Relaxed point defects in Zn2Ti3O8 (P4332)

Each is one defect in a periodic cell, named by the atoms that it adds and removes. Nearby atoms may have rearranged, and its site needn't be the most stable one. Unless it was free, the lattice is the bulk crystal's, which may come from another functional.

One interstitial Cu atom (CuO64Ti24Zn16, atomic moments summing to 0.9 μB), loosely relaxed in HSE06:
105
Lattice="8.3751 8.3751 0 8.3751 0 -8.3751 0 8.3751 -8.3751" pbc="T T T"
Zn 14.604 14.691 -14.713
Zn 10.471 10.529 -14.6
Ti 7.404 9.408 -13.707
O 13.46 13.436 -13.729
Ti 13.683 11.601 -13.581
O 7.191 7.459 -13.454
O 9.236 9.539 -13.468
O 11.652 11.647 -13.476
Ti 11.508 13.699 -13.524
Zn 8.405 12.501 -12.529
O 7.457 9.267 -11.662
O 11.338 9.559 -11.65
O 13.431 11.379 -11.654
O 11.38 13.453 -11.693
Ti 7.318 7.225 -11.616
Ti 9.501 9.316 -11.522
O 7.45 5.393 -11.381
O 5.38 7.451 -11.358
O 9.276 7.486 -11.4
O 9.562 11.376 -11.398
Ti 11.585 11.506 -11.442
Zn 6.288 10.375 -10.548
Zn 14.698 10.415 -10.513
Zn 10.415 6.225 -10.435
Zn 10.41 14.602 -10.438
O 7.464 3.304 -9.559
O 7.195 7.18 -9.574
O 9.28 9.587 -9.58
O 11.37 11.628 -9.594
O 7.451 11.667 -9.626
Ti 5.129 7.328 -9.52
Ti 13.5 7.316 -9.524
Ti 7.234 13.542 -9.451
Ti 7.234 5.142 -9.43
Ti 9.412 3.05 -9.338
O 9.283 5.094 -9.292
O 5.405 5.369 -9.294
O 3.32 7.164 -9.33
O 11.673 7.19 -9.287
O 5.33 9.277 -9.254
O 13.734 9.261 -9.261
Ti 9.455 11.424 -9.349
O 9.27 13.454 -9.298
Zn 8.32 8.315 -8.434
Zn 4.153 4.22 -8.34
Zn 12.5 4.225 -8.333
Cu 7.237 11.469 -7.57
O 9.525 3.283 -7.503
O 7.493 5.351 -7.477
O 1.112 7.159 -7.507
O 9.581 7.178 -7.462
O 5.154 7.477 -7.46
O 13.462 7.451 -7.475
O 9.498 11.606 -7.504
O 7.459 13.666 -7.473
Ti 5.099 9.452 -7.411
Ti 13.6 9.499 -7.423
Ti 3.06 7.38 -7.332
Ti 11.413 7.41 -7.332
O 7.168 0.919 -7.167
O 5.1 2.955 -7.193
Ti 9.322 5.227 -7.244
O 2.973 5.294 -7.208
O 11.373 5.361 -7.194
O 11.648 9.24 -7.208
O 3.279 9.34 -7.167
O 7.228 9.344 -7.168
O 5.15 11.371 -7.187
Ti 9.374 13.705 -7.243
Zn 6.232 6.299 -6.327
Zn 10.507 10.507 -6.241
O 5.358 1.165 -5.378
O 5.086 5.045 -5.374
O 1.18 5.123 -5.404
O 9.559 5.092 -5.408
O 11.633 7.155 -5.382
O 5.369 9.556 -5.375
O 3.291 7.129 -5.342
Ti 7.412 9.394 -5.326
Ti 5.307 3.216 -5.242
O 7.145 2.982 -5.109
O 3.267 3.257 -5.099
Ti 3.127 5.316 -5.137
O 7.199 7.466 -5.082
O 9.246 9.544 -5.09
O 7.158 11.378 -5.091
Zn 4.224 0.034 -4.234
Zn 4.228 8.417 -4.234
Zn 0.056 4.145 -4.143
O 2.963 1.177 -3.268
O 5.054 3.001 -3.293
O 3.01 5.074 -3.305
O 7.451 9.275 -3.28
Ti 7.32 7.236 -3.242
Ti 3.224 3.13 -3.055
Ti 9.506 9.326 -3.147
O 1.182 2.998 -3.009
O 7.45 5.403 -3.022
O 5.374 7.446 -2.979
O 9.265 7.49 -3.021
O 0.904 1.216 -1.203
O 2.988 3.26 -1.217
O 7.183 7.17 -1.195
O 5.395 5.363 -0.932
Zn 8.302 8.349 -0.067
